Relaxed surfaces of Mg2ZrPbO6 (R3)

Miller indices refer to the conventional cell with roughly a = 5.4 Å, c = 14.2 Å. A slab's termination, or an adsorbate's site, needn't be the most stable one. Unless it was free, the lattice is the bulk crystal's, which may come from another functional.

A (0001) slab (6 Mg, 18 O, 3 Pb and 3 Zr atoms), relaxed in r2SCAN with the first 12 atoms held:
30
Lattice="5.3667 0 0 -2.6833 4.6477 0 0 0 28.7561" pbc="T T F"
Mg 0 0 11.713
Mg 0 3.098 12.272
O 1.634 0.028 13.143
O 4.525 1.401 13.143
O 1.891 3.219 13.143
Zr 2.683 1.549 13.981
Pb 0 0 14.763
O 3.409 0.157 15.553
O 1.115 1.617 15.553
O 3.527 2.874 15.553
Mg 0 3.098 16.484
Mg 2.683 1.549 17.043
Mg 0 0 8.139
O 1.871 0.064 8.386
O 4.376 1.588 8.386
O 1.804 2.996 8.386
Zr 0 3.098 9.25
Pb 2.683 1.549 9.841
O 0.75 1.681 10.765
O -1.603 3.157 10.765
O 0.853 4.457 10.765
O -0.804 1.637 17.956
O 1.668 3.133 17.956
O -0.864 4.526 17.956
Zr 0 0 18.925
Pb 0 3.098 19.472
O 3.743 0.018 20.36
O 0.827 1.397 20.36
O 3.48 3.233 20.36
Mg 2.683 1.549 20.673

A (10-14) slab (8 Mg, 24 O, 4 Pb and 4 Zr atoms), relaxed in r2SCAN with the first 18 atoms held:
40
Lattice="5.3667 0 0 0 7.8212 0 0 0 26.3851" pbc="T T F"
O 3.409 6.973 11.227
O 1.891 3.077 11.268
Mg 2.683 1.072 11.529
Zr 2.683 4.911 11.622
Pb 0 6.616 11.948
Mg 0 2.641 12.032
O 0.843 0.682 12.405
O 4.525 4.517 12.376
O 3.798 1.677 13.171
O 1.634 5.605 13.214
O 0.725 2.835 14.062
O 4.574 6.76 14.103
Mg 0 4.755 14.365
Zr 0 0.772 14.458
Pb 2.683 2.477 14.783
Mg 2.683 6.323 14.867
O 1.842 0.379 15.212
O 3.527 4.364 15.24
O 3.795 2.13 7.549
O 0.645 3.4 8.438
O 4.628 7.144 8.508
Zr 5.161 1.243 8.741
Mg 5.244 5.211 8.898
Pb 2.568 2.923 9.002
Mg 2.799 6.89 9.324
O 1.782 0.832 9.356
O 3.409 4.846 9.511
O 1.137 5.858 10.317
O 4.304 1.838 10.42
O 1.147 5.414 16
O 4.289 1.434 16.055
O 1.957 2.581 16.965
O 3.497 6.55 17.037
Mg 2.537 0.541 17.093
Zr 2.725 4.477 17.357
Mg 0.081 2.227 17.519
Pb 0.115 6.168 17.741
O 0.754 0.346 18.008
O 4.524 3.947 17.982
O 1.604 5.193 18.822

A (01-15) slab (10 Mg, 30 O, 5 Pb and 5 Zr atoms), relaxed in r2SCAN with the first 18 atoms held:
50
Lattice="5.3667 0 0 2.6833 9.0979 0 0 0 26.9827" pbc="T T F"
Zr 5.367 3.423 11.526
O 4.317 1.689 11.611
Mg 2.683 8.987 11.696
O 6.21 5.375 12.17
O 1.891 0.448 12.375
O 3.798 4.306 12.829
Mg 2.683 6.055 12.845
Pb 2.683 2.515 13.005
O 7.209 7.999 13.328
O 6.092 3.062 13.595
O 4.317 6.83 14.049
Zr 5.367 8.564 13.964
Mg 5.367 5.029 14.134
O 3.527 1.418 14.607
O 1.891 5.589 14.813
O 1.115 0.349 15.266
Mg 5.367 2.098 15.283
Pb 2.683 7.655 15.443
O 7.762 8.649 7.417
O 0.972 3.217 7.842
Pb 5.337 1.456 8.203
Mg 5.501 4.918 8.244
O 4.541 6.627 8.506
O 3.424 1.954 8.777
Zr 2.778 7.464 8.981
O 1.761 5.636 9.075
Mg 2.632 3.722 9.275
O 0.885 0.274 9.764
O 4.56 4.346 9.929
O 6.524 8.264 10.327
Mg 2.714 0.912 10.371
Pb 5.378 6.525 10.586
O 1.826 2.855 10.903
O 3.419 7.043 11.153
O 4.493 4.004 15.775
O 6.104 8.199 16.027
Zr 2.7 4.558 16.403
Mg 2.642 1.06 16.562
O 1.589 2.868 16.598
O 3.525 6.579 17.053
O 4.512 1.544 17.198
Mg 5.422 7.376 17.698
O 6.339 5.479 17.809
O 1.788 0.015 18.112
Pb 5.313 3.616 18.059
O 3.412 4.437 18.463
Zr 5.387 0.538 18.69
Mg 2.53 6.198 18.765
O 7.1 7.927 19.063
O 5.621 2.31 19.657

A (01-12) slab (6 Mg, 18 O, 3 Pb and 3 Zr atoms), relaxed in r2SCAN with the first 10 atoms held:
30
Lattice="5.3667 0 0 0 5.6894 0 0 0 25.1696" pbc="T T F"
O 1.842 1.533 11.398
O 0.843 4.355 11.475
Zr 0 2.316 11.73
Mg 2.683 5.259 11.794
O 4.317 0.785 12.549
O 3.798 3.671 12.529
Mg 0 4.884 13.398
Pb 2.683 2.128 13.455
O 0.725 2.876 13.754
O 1.891 5.681 13.772
O 3.56 1.129 7.591
O 4.473 3.953 7.564
Zr 2.868 5.034 7.906
Mg 5.232 2.11 8.019
O 1.099 0.55 8.546
O 1.603 3.371 8.564
Mg 2.65 1.824 9.442
Pb 0.081 4.643 9.512
O 4.551 2.497 9.912
O 3.419 5.344 9.875
O 3.535 1.81 15.347
O 4.52 4.685 15.265
Zr 2.689 5.454 15.64
Mg 0.038 2.676 15.721
O 1.689 3.884 16.483
O 1.101 1.057 16.563
Mg 2.845 2.357 17.188
Pb 5.285 5.149 17.334
O 3.444 0.445 17.579
O 4.603 3.226 17.656
